Relaxed structures: P6/mmm NdGa2(10-11) on Fm-3m Al(100)

4 cells of NdGa2(10-11) on 12 of Al(100), with [1-210] along [011]; the film is strained by −0.3% and −0.3% in the plane and +0.4% along its normal. The learned potential PET-MAD placed the film on the substrate, for up to three pairs of terminations. DFT then relaxed up to 6 Å on each side of the interface, with the rest of the substrate held and the rest of the film rigid, and the same atoms of each slab alone.

The interface (72 Al, 40 Ga and 20 Nd atoms), relaxed in r2SCAN+rVV10:
132
Lattice="8.4381 0 0 0 11.2508 0 0 0 38.4" pbc="T T F"
Al 1.404 1.403 7.03
Al 4.217 1.403 7.03
Al 7.029 1.403 7.03
Al 1.404 4.216 7.03
Al 4.217 4.216 7.03
Al 7.029 4.216 7.03
Al 1.404 7.028 7.03
Al 4.217 7.028 7.03
Al 7.029 7.028 7.03
Al 1.404 9.841 7.03
Al 4.217 9.841 7.03
Al 7.029 9.841 7.03
Al 2.81 2.811 9.06
Al 5.623 2.811 9.06
Al 8.435 2.811 9.06
Al 2.81 5.624 9.06
Al 5.623 5.624 9.06
Al 8.435 5.624 9.06
Al 2.81 8.436 9.06
Al 5.623 8.436 9.06
Al 8.435 8.436 9.06
Al 2.81 11.249 9.06
Al 5.623 11.249 9.06
Al 8.435 11.249 9.06
Al 1.406 1.406 11.074
Al 4.219 1.406 11.074
Al 7.031 1.406 11.074
Al 1.406 4.219 11.074
Al 4.219 4.219 11.074
Al 7.031 4.219 11.074
Al 1.406 7.031 11.074
Al 4.219 7.031 11.074
Al 7.031 7.031 11.074
Al 1.406 9.844 11.074
Al 4.219 9.844 11.074
Al 7.031 9.844 11.074
Al 0 0.007 13.072
Al 2.809 0.006 13.074
Al 5.63 0.006 13.085
Al 2.812 2.821 13.094
Al 5.624 2.823 13.09
Al 8.432 2.818 13.089
Al 2.816 5.632 13.075
Al 5.625 5.632 13.072
Al 8.433 5.631 13.085
Al 0.001 8.448 13.09
Al 2.813 8.447 13.094
Al 5.631 8.444 13.088
Al 4.195 4.215 15.042
Al 1.428 9.84 15.041
Al 1.396 1.42 15.112
Al 4.205 1.357 15.098
Al 7.025 1.376 15.126
Al 7.047 4.234 15.063
Al 1.37 4.269 15.093
Al 1.419 6.982 15.099
Al 4.228 7.045 15.113
Al 7.038 7.004 15.127
Al 4.256 9.893 15.092
Al 7.015 9.861 15.065
Al 5.591 2.79 16.899
Al 0.033 8.418 16.904
Al 2.788 2.853 16.964
Al 5.595 5.604 17
Al 2.837 8.475 16.959
Al 0.03 11.228 17.004
Al 8.401 2.924 17.062
Al 2.798 5.594 17.136
Al 5.661 8.555 17.067
Al 2.828 11.219 17.124
Al 5.678 0.008 17.414
Al 8.384 5.628 17.399
Ga 3.876 1.661 19.041
Ga 1.709 7.295 19.035
Ga 8.067 1.523 19.158
Ga 5.955 7.147 19.162
Nd 1.677 3.926 19.656
Nd 6.049 3.944 19.668
Nd 3.913 9.553 19.657
Nd 7.968 9.569 19.667
Ga 1.777 0.707 20.082
Ga 3.804 6.332 20.078
Ga 5.935 0.768 20.158
Ga 8.091 6.391 20.15
Ga 3.844 4.729 21.923
Ga 1.741 10.342 21.915
Ga 8.08 4.728 21.959
Ga 5.945 10.343 21.955
Nd 3.841 1.537 22.361
Nd 8.073 1.532 22.367
Nd 1.743 7.159 22.362
Nd 5.95 7.155 22.369
Ga 1.748 3.945 22.879
Ga 5.954 3.944 22.867
Ga 3.837 9.579 22.887
Ga 8.07 9.58 22.876
Ga 1.738 2.355 24.715
Ga 5.957 2.355 24.715
Ga 3.847 7.98 24.715
Ga 8.066 7.98 24.715
Nd 3.847 4.772 25.181
Nd 8.066 4.772 25.181
Nd 1.738 10.398 25.181
Nd 5.957 10.398 25.181
Ga 3.847 1.564 25.648
Ga 8.066 1.564 25.648
Ga 1.738 7.19 25.648
Ga 5.957 7.19 25.648
Ga 3.842 0.013 27.588
Ga 8.061 0.013 27.588
Ga 1.732 5.639 27.588
Ga 5.951 5.639 27.588
Nd 1.744 2.456 27.951
Nd 5.963 2.456 27.951
Nd 3.853 8.081 27.951
Nd 8.072 8.081 27.951
Ga 3.842 4.913 28.643
Ga 8.061 4.913 28.643
Ga 1.732 10.538 28.643
Ga 5.951 10.538 28.643
Ga 3.841 3.121 30.419
Ga 8.06 3.121 30.419
Ga 1.732 8.746 30.419
Ga 5.951 8.746 30.419
Nd 1.733 5.551 30.944
Nd 5.952 5.551 30.944
Nd 3.842 11.177 30.944
Nd 8.061 11.177 30.944
Ga 1.731 2.09 31.163
Ga 5.95 2.09 31.163
Ga 3.841 7.715 31.163
Ga 8.06 7.715 31.163

The strained slab of P6/mmm NdGa2(10-11) alone (40 Ga and 20 Nd atoms), relaxed in r2SCAN+rVV10:
60
Lattice="8.4381 0 0 0 11.2508 0 0 0 25.6" pbc="T T F"
Ga 3.847 1.854 6.893
Ga 8.066 1.854 6.893
Ga 1.738 7.479 6.892
Ga 5.956 7.479 6.892
Nd 1.737 4.011 7.221
Nd 5.957 4.011 7.221
Nd 3.847 9.636 7.221
Nd 8.066 9.636 7.221
Ga 1.738 0.826 7.673
Ga 5.956 0.827 7.674
Ga 3.847 6.452 7.674
Ga 8.066 6.452 7.674
Ga 3.847 4.753 9.498
Ga 8.066 4.753 9.498
Ga 1.737 10.379 9.498
Ga 5.956 10.379 9.498
Nd 3.847 1.535 10.049
Nd 8.066 1.535 10.049
Nd 1.737 7.161 10.048
Nd 5.956 7.161 10.048
Ga 1.737 4.022 10.505
Ga 5.956 4.022 10.505
Ga 3.847 9.648 10.506
Ga 8.066 9.648 10.506
Ga 1.737 2.409 12.341
Ga 5.956 2.409 12.341
Ga 3.847 8.034 12.341
Ga 8.066 8.034 12.341
Nd 3.847 4.827 12.807
Nd 8.066 4.827 12.807
Nd 1.737 10.452 12.807
Nd 5.956 10.452 12.807
Ga 3.847 1.619 13.273
Ga 8.066 1.619 13.273
Ga 1.737 7.244 13.273
Ga 5.956 7.244 13.273
Ga 3.841 0.068 15.214
Ga 8.06 0.068 15.214
Ga 1.732 5.693 15.214
Ga 5.951 5.693 15.214
Nd 1.743 2.51 15.577
Nd 5.962 2.51 15.577
Nd 3.853 8.135 15.577
Nd 8.072 8.135 15.577
Ga 3.841 4.967 16.269
Ga 8.06 4.967 16.269
Ga 1.732 10.592 16.269
Ga 5.951 10.592 16.269
Ga 3.841 3.175 18.045
Ga 8.06 3.175 18.045
Ga 1.731 8.8 18.045
Ga 5.95 8.8 18.045
Nd 1.732 5.606 18.57
Nd 5.951 5.606 18.57
Nd 3.842 11.231 18.57
Nd 8.061 11.231 18.57
Ga 1.731 2.144 18.789
Ga 5.95 2.144 18.789
Ga 3.841 7.769 18.789
Ga 8.059 7.769 18.789
